Relaxed structures from a DFT study of interstitial O in amorphous In-Ga-Zn oxide (In:Ga:Zn = 3:1:1)

They can include metastable forms and reference structures, such as a clean host or a free molecule. Learned potentials proposed many of the starting structures, and made any amorphous part.

A periodic cell (Ga14In42O99Zn14), relaxed in r2SCAN:
169
Lattice="13.0672 0 0 0 13.0672 0 0 0 13.0672" pbc="T T T"
In 9.168 2.595 0.038
O 4.099 11.061 0.013
O 3.577 5.329 0.093
Ga 5.412 1.925 0.2
Ga 12.475 3.783 0.439
Ga 0.008 8.636 0.361
O 6.556 9.469 0.449
O 0.243 10.404 0.446
O 1.143 3.043 0.784
O 6.914 2.703 0.924
O 6.606 6.496 0.868
O 11.785 1.96 0.967
In 2.483 7.101 1.029
In 7.978 8.118 1.219
O 5.574 0.476 1.269
O 9.284 0.856 1.288
In 4.644 9.46 1.305
O 2.432 0.196 1.429
Zn 4.137 12.33 1.422
In 7.331 4.693 1.475
In 9.66 11.32 1.468
In 2.823 3.962 1.617
O 9.263 3.991 1.612
In 0.362 12.181 1.674
O 11.898 4.913 1.811
O 0.513 7.86 1.897
O 9.527 9.324 2.134
In 7.388 0.839 2.179
O 11.332 12.298 2.212
Ga 10.898 1.038 2.3
O 2.104 5.674 2.498
O 3.143 8.521 2.531
O 7.89 11.796 2.498
Ga 10.144 5.157 2.726
O 8.765 6.661 2.684
O 4.904 11.025 2.791
O 6.706 8.704 2.994
O 3.66 2.769 3.057
In 0.1 6.132 3.091
Zn 1.188 9.236 3.138
Ga 6.723 10.533 3.127
O 0.388 0.684 3.277
O 0.997 11.06 3.322
In 2.441 1.105 3.363
O 6.574 4.762 3.388
O 10.885 1.892 3.896
O 11.176 6.47 3.881
In 9.841 8.158 3.888
O 7.579 1.493 4.088
In 6.852 6.77 4.082
O 9.508 4.421 4.384
In 12.856 2.382 4.503
O 0.179 4.496 4.502
O 0.939 7.744 4.471
In 3.072 7.787 4.626
O 3.687 0.216 4.745
Zn 0.286 12.175 4.686
Zn 4.257 2.968 4.838
In 7.573 3.583 4.834
O 4.898 6.927 4.797
O 6.535 11.095 4.933
In 4.361 11.363 4.907
O 11.199 9.279 5.018
Zn 7.318 12.95 5.096
O 1.685 1.994 5.271
O 8.137 8.001 5.421
O 3.241 9.718 5.371
In 11.112 5.026 5.558
O 11.788 12.807 5.621
In 10.545 11.066 5.826
O 9.136 12.671 5.81
In 10.209 1.423 5.902
O 5.827 2.817 5.875
Zn 12.678 8.207 5.893
O 6.942 5.47 5.995
O 3.362 4.178 6.061
In 1.378 5.056 6.146
O 11.676 3.061 6.206
Zn 7.226 9.627 6.165
In 4.806 5.79 6.532
O 12.612 6.229 6.545
O 2.673 6.704 6.55
O 1.119 11.964 6.506
In 2.462 0.599 6.652
O 8.412 2.596 6.707
O 6.675 0.077 6.997
O 8.836 10.327 7.065
O 3.734 11.924 7.104
Ga 6.636 1.927 7.241
In 2.367 10.326 7.166
O 9.882 5.588 7.285
In 7.941 6.711 7.279
O 0.741 9.016 7.367
O 5.95 10.049 7.559
Zn 8.407 12.202 7.604
In 12.463 12.738 7.719
O 11.296 11.024 7.783
O 3.643 1.828 7.939
Ga 3.277 3.641 7.94
Zn 8.942 4.023 7.913
Zn 5.466 11.896 7.927
O 10.927 1.175 7.971
Zn 12.35 2.634 7.991
O 0.765 1.255 8.101
O 1.5 4.136 8.091
O 5.699 7.204 8.06
Zn 1.839 7.436 8.149
O 11.184 8.331 8.101
O 4.698 4.724 8.355
In 11.681 6.294 8.418
Ga 9.658 9.34 8.401
O 3.205 8.854 8.596
Ga 5.083 8.869 8.63
O 8.467 7.978 8.805
In 12.555 9.778 8.856
O 6.383 2.085 9.054
O 7.461 5.258 9.191
O 12.01 4.105 9.262
O 0.547 6.685 9.418
O 8.602 12.807 9.358
Zn 9.786 1.352 9.579
O 9.384 3.31 9.625
Ga 5.521 5.943 9.556
O 0.311 11.835 9.557
O 5.184 12.551 9.752
Zn 1.208 0.555 9.856
In 4.273 1.494 9.875
O 9.813 10.146 10.054
In 0.88 3.957 10.169
O 2.964 3.354 10.343
O 10.792 6.249 10.349
O 5.097 9.632 10.395
In 7.272 3.406 10.466
O 3.91 6.539 10.537
In 8.509 6.758 10.536
Ga 10.627 4.326 10.62
In 6.989 0.226 10.655
O 10.728 0.129 10.825
O 6.495 7.3 10.824
O 12.486 9.331 10.866
O 2.287 10.281 10.881
Ga 9.476 11.791 10.9
O 2.822 0.319 11.005
In 3.034 8.372 10.969
O 0.532 1.993 11.062
In 3.97 11.457 11.088
O 5.558 4.599 11.181
In 12.751 6.797 11.328
O 8.31 1.694 11.405
O 5.596 1.613 11.485
In 6.914 9.514 11.49
In 0.5 11.089 11.544
O 7.667 11.491 11.488
Ga 3.837 4.165 11.711
O 9.179 5.222 11.822
In 10.527 9.181 11.811
O 0.117 4.849 11.963
In 11.895 1.176 12.076
O 11.013 3.222 12.068
O 8.655 8.3 12.106
O 8.084 4.359 12.253
O 1.349 7.737 12.344
In 5.301 6.544 12.367
O 10.229 11.086 12.573
In 1.947 1.388 12.731
O 0.362 12.907 12.696
O 11.59 7.739 12.854
O 3.984 8.085 12.928
O 3.746 2.716 13.057

A periodic cell (Ga14In42O99Zn14), relaxed in HSE06:
169
Lattice="13.0672 0 0 0 13.0672 0 0 0 13.0672" pbc="T T T"
In 9.122 2.633 0.001
O 3.753 2.714 0.002
O 4.14 11.084 -0.001
O 3.57 5.329 0.091
Ga 5.424 1.933 0.194
Ga 0.016 8.636 0.337
Ga 12.478 3.779 0.434
O 0.236 10.403 0.436
O 6.547 9.461 0.507
O 1.157 3.05 0.752
O 6.912 2.728 0.914
O 6.61 6.483 0.862
O 11.825 1.964 0.961
In 2.475 7.098 1.024
O 5.586 0.509 1.295
O 9.28 0.935 1.272
In 7.971 8.104 1.25
In 4.613 9.48 1.291
O 2.44 0.201 1.428
Zn 4.163 12.346 1.415
In 7.321 4.7 1.495
In 9.683 11.267 1.497
In 2.815 3.962 1.606
O 9.256 4.036 1.57
In 0.354 12.184 1.669
O 11.904 4.904 1.813
O 0.51 7.85 1.873
In 7.409 0.834 2.166
O 9.533 9.298 2.166
O 11.32 12.325 2.167
Ga 10.891 1.063 2.268
O 2.082 5.665 2.466
O 3.139 8.518 2.523
O 7.906 11.787 2.477
Ga 10.138 5.163 2.716
O 8.77 6.656 2.703
O 4.919 11.009 2.781
O 6.767 8.692 3.048
O 3.625 2.793 3.067
In 0.1 6.13 3.078
Zn 1.189 9.227 3.111
Ga 6.737 10.522 3.115
O 0.406 0.685 3.276
O 0.946 11.047 3.301
In 2.449 1.108 3.357
O 6.599 4.769 3.412
O 10.919 1.865 3.892
O 11.184 6.468 3.873
In 9.821 8.138 3.918
O 7.587 1.477 4.068
In 6.856 6.765 4.134
O 9.527 4.408 4.375
In 12.871 2.387 4.499
O 0.186 4.5 4.518
O 0.953 7.736 4.451
In 3.078 7.799 4.622
O 3.662 0.181 4.722
Zn 0.299 12.184 4.68
Zn 4.271 3.019 4.832
In 7.59 3.564 4.825
O 4.888 6.921 4.806
O 6.537 11.085 4.922
In 4.377 11.355 4.891
O 11.18 9.264 5.031
Zn 7.338 12.939 5.099
O 1.681 1.978 5.269
O 3.244 9.726 5.353
In 11.144 5.026 5.525
O 8.15 7.959 5.464
O 11.785 12.77 5.63
O 9.151 12.633 5.811
In 10.248 1.357 5.873
O 5.85 2.795 5.855
Zn 12.694 8.206 5.875
In 10.552 11.031 5.867
O 6.916 5.458 6.018
O 3.359 4.2 6.066
O 11.659 3.052 6.196
In 1.378 5.077 6.163
Zn 7.234 9.603 6.182
O 12.607 6.231 6.546
O 2.659 6.721 6.547
O 1.131 11.977 6.5
In 2.473 0.597 6.638
In 4.787 5.826 6.559
O 8.443 2.538 6.657
O 6.692 0.077 7
In 2.37 10.338 7.138
O 8.843 10.31 7.092
O 3.739 11.926 7.076
Ga 6.65 1.923 7.233
O 9.915 5.547 7.271
In 7.946 6.603 7.341
O 0.732 9.051 7.356
O 5.958 10.054 7.574
Zn 8.413 12.19 7.614
In 12.478 12.733 7.716
Zn 9.237 3.848 7.797
O 11.31 11.04 7.805
O 3.62 1.833 7.948
Ga 3.269 3.646 7.931
Zn 5.46 11.903 7.919
O 10.93 1.171 7.968
Zn 12.372 2.624 7.972
O 0.768 1.242 8.096
O 1.495 4.139 8.095
O 5.663 7.224 8.084
Zn 1.842 7.48 8.149
O 11.175 8.34 8.119
O 4.661 4.75 8.363
In 11.685 6.313 8.418
Ga 9.632 9.307 8.428
O 3.197 8.906 8.587
Ga 5.073 8.895 8.649
O 8.482 7.918 8.808
In 12.548 9.775 8.856
O 6.373 2.111 9.038
O 12.02 4.088 9.258
O 7.385 5.33 9.257
O 0.524 6.745 9.403
O 8.59 12.799 9.373
Zn 9.785 1.33 9.596
O 9.395 3.319 9.597
Ga 5.491 5.966 9.567
O 0.313 11.839 9.563
O 5.172 12.566 9.741
Zn 1.202 0.547 9.859
In 4.264 1.499 9.874
O 9.772 10.131 10.07
In 0.871 3.914 10.176
O 10.814 6.238 10.339
O 2.948 3.352 10.366
In 7.281 3.458 10.399
O 5.084 9.66 10.413
O 3.916 6.589 10.543
In 6.977 0.241 10.647
Ga 10.634 4.332 10.615
In 8.467 6.784 10.579
O 10.68 0.129 10.889
O 6.482 7.376 10.886
O 12.467 9.379 10.863
O 2.297 10.297 10.923
Ga 9.44 11.774 10.925
O 2.819 0.331 11.007
In 3.052 8.404 10.994
O 0.516 1.975 11.068
In 3.969 11.481 11.084
O 5.537 4.61 11.191
In 12.76 6.778 11.316
O 8.265 1.741 11.367
O 5.559 1.567 11.491
In 6.884 9.525 11.549
In 0.499 11.094 11.543
O 7.626 11.5 11.485
Ga 3.838 4.145 11.73
O 9.167 5.221 11.783
In 10.521 9.177 11.809
O 0.103 4.833 11.94
In 11.889 1.174 12.088
O 10.991 3.213 12.063
O 8.654 8.31 12.146
O 8.084 4.385 12.201
O 1.352 7.732 12.331
In 5.292 6.539 12.377
O 10.177 11.053 12.593
In 1.945 1.38 12.734
O 0.361 12.905 12.699
O 11.608 7.743 12.816
O 3.979 8.081 12.945

A periodic cell (Ga14In42O99Zn14, charge -1, net moment 1 μB), relaxed in r2SCAN:
169
Lattice="13.0672 0 0 0 13.0672 0 0 0 13.0672" pbc="T T T"
O 4.092 11.078 0.007
O 3.629 5.326 0.052
Ga 5.551 2.039 0.17
Ga 0.031 8.637 0.317
Ga 12.538 3.78 0.423
O 6.564 9.441 0.439
O 0.223 10.409 0.434
O 5.936 0.33 0.782
O 1.193 3.021 0.783
O 6.607 6.478 0.861
O 11.85 1.98 0.952
In 2.502 7.109 1.017
O 9.207 1.161 1.242
In 7.962 8.09 1.253
In 4.648 9.511 1.305
Zn 4.338 12.46 1.295
O 2.58 0.233 1.405
O 9.12 4.223 1.499
In 9.682 11.254 1.465
In 2.882 3.955 1.566
In 7.088 4.636 1.609
In 0.32 12.202 1.657
O 11.878 4.9 1.779
O 6.117 2.689 1.938
O 0.524 7.853 1.862
O 9.547 9.298 2.146
O 11.269 12.395 2.112
In 7.383 0.846 2.198
Ga 10.812 1.134 2.22
O 2.105 5.658 2.441
O 3.15 8.548 2.531
O 7.959 11.817 2.517
Ga 10.093 5.209 2.698
O 8.739 6.725 2.778
O 4.967 11.129 2.752
O 6.705 8.75 3.014
O 3.589 2.812 3.096
In 0.102 6.113 3.051
Zn 1.179 9.23 3.103
Ga 6.756 10.573 3.129
O 0.418 0.66 3.247
In 2.456 1.099 3.34
O 0.927 11.045 3.283
O 6.516 4.887 3.539
O 10.899 1.891 3.865
O 11.183 6.469 3.853
In 9.857 8.17 3.926
O 7.698 1.458 4.121
In 6.876 6.857 4.173
O 9.509 4.405 4.333
O 0.94 7.739 4.442
In 12.857 2.377 4.471
O 0.179 4.498 4.486
In 3.065 7.832 4.639
O 3.713 0.247 4.741
Zn 0.288 12.174 4.668
Zn 4.255 2.998 4.84
In 7.57 3.59 4.83
O 4.917 7.048 4.865
O 6.548 11.109 4.94
In 4.383 11.396 4.894
O 11.221 9.278 5.037
Zn 7.345 12.948 5.127
O 1.669 1.988 5.253
O 3.218 9.78 5.342
In 11.111 5.019 5.53
O 8.162 8.046 5.482
O 11.785 12.781 5.594
O 5.834 2.804 5.84
In 10.201 1.404 5.863
Zn 12.699 8.189 5.889
In 10.551 11.045 5.877
O 9.145 12.636 5.86
O 6.952 5.501 6.05
O 3.358 4.204 6.061
In 1.372 5.066 6.142
O 11.665 3.051 6.179
Zn 7.232 9.652 6.195
In 4.807 5.82 6.528
O 12.606 6.227 6.541
O 2.656 6.73 6.542
O 1.137 11.989 6.477
In 2.468 0.627 6.64
O 8.416 2.595 6.642
O 6.691 0.091 7.012
O 8.843 10.31 7.131
O 3.746 11.957 7.112
Ga 6.653 1.948 7.228
O 9.892 5.604 7.248
In 2.372 10.362 7.165
O 0.743 9.04 7.344
In 7.925 6.726 7.368
O 5.938 10.072 7.561
Zn 8.408 12.196 7.652
In 12.492 12.736 7.701
Zn 8.886 4.052 7.839
O 11.33 11.027 7.807
O 10.935 1.125 7.928
O 3.647 1.853 7.911
Zn 5.481 11.921 7.942
Zn 12.286 2.629 7.988
Ga 3.277 3.668 7.96
O 0.764 1.279 8.094
O 1.507 4.175 8.097
O 5.7 7.243 8.071
Zn 1.831 7.462 8.144
O 11.18 8.316 8.12
O 4.682 4.772 8.336
In 11.653 6.271 8.425
Ga 9.637 9.283 8.451
O 3.197 8.892 8.582
Ga 5.072 8.894 8.639
O 8.492 7.928 8.928
In 12.562 9.752 8.864
O 6.39 2.18 9.011
O 7.471 5.267 9.091
O 12.027 4.111 9.257
O 9.456 3.196 9.415
O 0.499 6.76 9.399
O 8.58 12.766 9.417
Ga 5.535 5.958 9.539
O 0.365 11.831 9.529
Zn 9.791 1.283 9.552
Zn 1.247 0.554 9.83
In 4.345 1.494 9.818
O 5.255 12.548 9.772
O 9.825 10.12 10.078
In 0.89 3.906 10.163
O 3.001 3.367 10.299
O 10.752 6.179 10.393
O 5.115 9.629 10.405
In 7.335 3.44 10.479
Ga 10.518 4.25 10.546
O 3.931 6.599 10.515
In 8.53 6.586 10.658
O 10.784 0.08 10.814
In 7.019 0.212 10.813
O 6.542 7.295 10.839
O 12.494 9.36 10.883
O 2.304 10.304 10.894
Ga 9.503 11.763 10.914
O 2.863 0.328 10.964
In 3.039 8.399 10.976
O 0.559 1.969 11.058
O 5.596 4.665 11.09
In 4 11.47 11.081
O 8.412 1.724 11.337
In 12.763 6.732 11.328
O 5.62 1.663 11.416
O 8.813 4.672 11.53
In 6.96 9.45 11.477
In 0.506 11.114 11.534
O 7.708 11.436 11.533
Ga 3.907 4.139 11.675
In 10.534 9.133 11.81
O 11.087 3.252 12.029
O 0.245 4.837 11.981
In 11.899 1.186 12.071
O 8.695 8.2 12.162
O 1.364 7.732 12.32
In 5.305 6.567 12.357
O 10.258 11.043 12.58
In 2.012 1.38 12.713
O 0.399 12.922 12.705
O 11.621 7.7 12.837
O 3.99 8.108 12.941
O 3.798 2.711 13.01
In 9.154 2.874 12.976
O 6.974 3.297 13.038

A periodic cell (Ga14In42O99Zn14, charge -1, net moment 1 μB), relaxed in HSE06:
169
Lattice="13.0672 0 0 0 13.0672 0 0 0 13.0672" pbc="T T T"
O 3.631 5.322 0.046
Ga 5.56 2.044 0.169
Ga 0.034 8.633 0.299
Ga 12.538 3.779 0.418
O 0.214 10.405 0.421
O 6.559 9.425 0.465
O 1.202 3.027 0.745
O 5.938 0.354 0.817
O 6.608 6.479 0.856
O 11.872 1.98 0.95
In 2.494 7.105 1.012
O 9.209 1.223 1.25
In 7.958 8.081 1.271
In 4.633 9.514 1.293
Zn 4.35 12.455 1.294
O 2.599 0.248 1.402
O 9.127 4.263 1.467
In 9.693 11.22 1.492
In 2.873 3.953 1.551
In 7.104 4.656 1.617
In 0.297 12.197 1.654
O 11.889 4.894 1.782
O 0.516 7.843 1.844
O 6.15 2.706 1.939
O 11.253 12.409 2.083
In 7.406 0.845 2.191
Ga 10.815 1.151 2.21
O 9.548 9.28 2.167
O 2.082 5.649 2.404
O 3.148 8.541 2.521
O 7.963 11.806 2.503
Ga 10.095 5.211 2.697
O 4.972 11.102 2.746
O 8.746 6.724 2.788
In 0.103 6.108 3.046
O 6.739 8.741 3.042
O 3.552 2.834 3.101
Zn 1.181 9.223 3.079
Ga 6.76 10.564 3.124
O 0.432 0.66 3.238
In 2.461 1.102 3.33
O 0.882 11.033 3.264
O 6.558 4.893 3.547
O 10.929 1.863 3.873
O 11.187 6.461 3.854
In 9.848 8.155 3.941
O 7.685 1.446 4.108
In 6.872 6.854 4.2
O 9.524 4.389 4.324
O 0.951 7.735 4.427
In 12.872 2.383 4.471
O 0.193 4.502 4.5
In 3.066 7.837 4.634
O 3.688 0.214 4.716
Zn 0.3 12.183 4.662
Zn 4.254 3.042 4.832
In 7.58 3.573 4.819
O 4.897 7.022 4.857
O 6.542 11.108 4.932
In 4.387 11.389 4.877
O 11.195 9.269 5.051
Zn 7.363 12.944 5.136
O 1.665 1.964 5.249
O 3.227 9.779 5.329
In 11.118 5.011 5.521
O 8.159 8.032 5.5
O 11.788 12.75 5.604
O 5.843 2.794 5.821
In 10.233 1.375 5.864
Zn 12.709 8.188 5.874
In 10.559 11.029 5.908
O 9.163 12.626 5.866
O 3.351 4.218 6.073
O 6.931 5.507 6.062
O 11.666 3.045 6.17
In 1.368 5.08 6.161
Zn 7.237 9.655 6.206
In 4.794 5.842 6.546
O 12.595 6.223 6.542
O 2.641 6.741 6.538
O 1.151 11.995 6.473
In 2.478 0.623 6.63
O 8.425 2.579 6.622
O 6.703 0.096 7.018
O 8.851 10.308 7.147
In 2.377 10.366 7.14
O 3.749 11.955 7.085
Ga 6.656 1.952 7.218
O 9.9 5.59 7.237
O 0.738 9.067 7.337
In 7.925 6.693 7.381
O 5.948 10.076 7.58
Zn 8.414 12.198 7.661
In 12.512 12.727 7.697
Zn 8.95 4.011 7.812
O 11.348 11.034 7.821
O 10.953 1.114 7.926
O 3.627 1.854 7.926
Zn 5.472 11.927 7.934
Zn 12.301 2.623 7.978
Ga 3.272 3.671 7.96
O 0.771 1.265 8.089
O 1.505 4.181 8.106
O 5.687 7.254 8.084
Zn 1.833 7.495 8.143
O 11.171 8.323 8.139
O 4.654 4.797 8.342
In 11.646 6.283 8.423
Ga 9.622 9.271 8.469
O 3.197 8.929 8.569
Ga 5.07 8.907 8.653
O 8.499 7.896 8.923
In 12.559 9.745 8.865
O 6.377 2.2 8.997
O 7.453 5.277 9.103
O 12.04 4.103 9.259
O 9.47 3.189 9.414
O 0.47 6.814 9.389
O 8.58 12.771 9.428
Ga 5.529 5.97 9.546
O 0.371 11.834 9.54
Zn 9.805 1.272 9.558
Zn 1.246 0.548 9.834
In 4.341 1.497 9.821
O 5.244 12.556 9.768
O 9.796 10.117 10.089
In 0.886 3.875 10.171
O 2.992 3.369 10.314
In 7.338 3.459 10.446
O 10.752 6.167 10.379
O 5.119 9.635 10.419
Ga 10.525 4.248 10.544
O 3.943 6.638 10.519
In 8.521 6.589 10.667
In 7.015 0.224 10.797
O 10.745 0.089 10.873
O 6.546 7.303 10.863
O 12.477 9.404 10.878
O 2.321 10.309 10.923
Ga 9.477 11.756 10.934
O 2.866 0.333 10.969
In 3.057 8.415 11.002
O 0.551 1.954 11.064
O 5.588 4.667 11.086
In 4.006 11.48 11.08
O 8.369 1.756 11.332
In 12.769 6.719 11.314
O 5.602 1.637 11.42
O 8.811 4.674 11.507
In 6.95 9.452 11.511
In 0.517 11.114 11.532
O 7.673 11.443 11.515
Ga 3.916 4.123 11.685
In 10.527 9.136 11.805
O 11.074 3.245 12.033
O 0.229 4.83 11.958
In 11.904 1.185 12.084
O 8.695 8.201 12.169
O 1.367 7.728 12.311
In 5.304 6.56 12.359
O 10.2 11.014 12.599
In 2.015 1.369 12.717
O 0.401 12.915 12.711
O 11.633 7.705 12.795
O 3.806 2.708 13.017
In 9.127 2.9 12.957
O 3.989 8.095 12.955
O 6.955 3.317 13.058
O 4.123 11.082 13.062

A periodic cell (Ga14In42O99Zn14, charge -1, net moment 1 μB), relaxed in r2SCAN:
169
Lattice="13.0672 0 0 0 13.0672 0 0 0 13.0672" pbc="T T T"
O 4.232 11.118 0.028
O 3.669 5.374 0.086
Ga 5.309 1.982 0.187
Ga 0.033 8.621 0.265
O 6.589 9.409 0.449
O 0.266 10.385 0.464
O 6.857 2.849 0.728
Ga 12.536 3.653 0.83
O 6.642 6.469 0.923
O 11.745 1.97 0.981
O 1.163 2.94 1.043
In 2.518 7.093 1.01
O 9.207 1.039 1.224
In 7.989 8.09 1.28
In 4.659 9.473 1.274
Zn 4.18 12.38 1.437
O 2.404 0.123 1.461
O 5.466 0.697 1.495
In 2.912 3.975 1.533
O 9.186 4.178 1.493
In 9.663 11.216 1.494
In 7.203 4.672 1.638
In 0.326 12.17 1.701
O 0.481 7.832 1.839
In 7.379 0.835 2.145
O 11.843 4.819 2.064
O 9.556 9.257 2.194
O 11.258 12.343 2.153
Ga 10.778 1.065 2.267
O 2.059 5.641 2.432
O 7.883 11.79 2.449
O 3.134 8.531 2.5
Ga 10.069 5.167 2.792
O 8.694 6.655 2.816
O 4.907 11.023 2.784
O 6.728 8.721 3.038
O 3.658 2.824 3.066
In 0.095 6.152 3.123
Zn 1.124 9.216 3.065
Ga 6.715 10.549 3.142
O 0.37 0.663 3.309
In 2.412 1.181 3.32
O 0.885 11.016 3.344
O 6.45 4.737 3.507
O 10.847 1.864 3.888
O 11.142 6.496 3.939
In 9.803 8.154 3.993
O 7.592 1.494 4.058
In 6.838 6.787 4.16
O 9.476 4.383 4.406
O 0.914 7.738 4.443
In 12.815 2.376 4.504
O 0.14 4.505 4.548
In 3.041 7.827 4.614
O 3.622 0.225 4.701
Zn 0.264 12.182 4.705
Zn 4.265 3.031 4.823
O 4.876 6.984 4.811
In 7.541 3.555 4.887
O 6.516 11.124 4.935
In 4.325 11.386 4.886
O 11.188 9.277 5.063
Zn 7.29 12.986 5.105
O 1.65 2.045 5.263
O 3.195 9.746 5.359
O 8.119 8.02 5.491
In 11.128 5.026 5.563
O 11.752 12.766 5.652
O 9.094 12.614 5.818
In 10.179 1.352 5.887
O 5.803 2.785 5.89
Zn 12.656 8.176 5.888
In 10.536 11.027 5.935
O 6.926 5.494 6.012
O 3.378 4.202 6.069
In 1.391 5.039 6.149
O 11.595 3.027 6.197
Zn 7.2 9.647 6.173
In 4.766 5.831 6.535
O 2.641 6.738 6.54
O 1.116 12.03 6.511
In 2.467 0.646 6.616
O 12.606 6.228 6.6
O 8.361 2.523 6.677
O 6.652 0.081 7.002
O 3.722 11.928 7.04
O 8.799 10.306 7.133
In 2.333 10.366 7.165
Ga 6.559 1.915 7.292
O 9.87 5.587 7.251
O 0.71 9.062 7.307
In 7.913 6.701 7.353
O 5.901 10.047 7.536
Zn 8.361 12.194 7.624
Zn 8.962 3.988 7.772
In 12.479 12.702 7.761
O 3.689 1.787 7.895
O 11.313 10.989 7.873
Zn 5.431 11.894 7.893
O 10.89 1.083 7.962
Zn 12.196 2.594 7.994
Ga 3.326 3.614 7.995
O 1.549 4.18 8.058
O 5.669 7.233 8.077
Zn 1.769 7.47 8.113
O 11.092 8.31 8.1
O 0.715 1.32 8.157
O 4.736 4.749 8.319
In 11.6 6.294 8.466
Ga 9.57 9.28 8.468
O 3.158 8.871 8.624
Ga 5.045 8.889 8.632
O 8.44 7.897 8.927
In 12.546 9.638 8.895
O 6.319 2.087 9.11
O 7.455 5.268 9.078
O 12.007 4.083 9.27
O 9.366 3.167 9.408
O 0.332 7.085 9.399
O 8.559 12.742 9.394
Ga 5.586 5.929 9.534
O 0.4 11.811 9.519
Zn 9.757 1.257 9.587
O 5.168 12.512 9.69
Zn 1.246 0.504 9.842
In 4.277 1.493 9.921
In 0.9 3.657 10.008
O 3.13 3.292 10.116
O 9.681 10.05 10.126
In 7.299 3.496 10.392
O 10.666 6.079 10.389
O 5.099 9.588 10.409
O 3.874 6.497 10.49
Ga 10.463 4.189 10.553
In 6.954 0.18 10.678
In 8.522 6.56 10.674
O 10.668 0.044 10.877
O 6.513 7.259 10.852
O 12.428 9.51 10.928
O 2.789 0.277 11.01
In 3.064 8.399 10.975
O 2.328 10.308 10.985
Ga 9.438 11.705 10.96
O 0.557 1.918 11.118
O 5.514 4.637 11.114
In 4.011 11.496 11.112
Ga 3.468 4.737 11.299
O 1.576 5.106 11.306
O 8.129 1.774 11.374
In 12.964 6.497 11.372
In 6.957 9.426 11.481
O 7.629 11.44 11.531
O 8.658 4.638 11.615
In 0.517 11.144 11.555
O 5.408 1.166 11.651
In 10.538 9.057 11.801
O 10.784 2.948 11.855
In 11.854 1.16 12.08
O 12.598 4.561 12.244
O 8.69 8.141 12.19
O 1.405 7.746 12.324
In 5.375 6.48 12.411
O 10.175 10.947 12.611
O 11.702 7.604 12.721
O 0.313 12.916 12.745
In 1.966 1.358 12.778
O 4.049 8.073 12.896
In 9.011 2.783 12.987
O 3.634 2.674 13.057
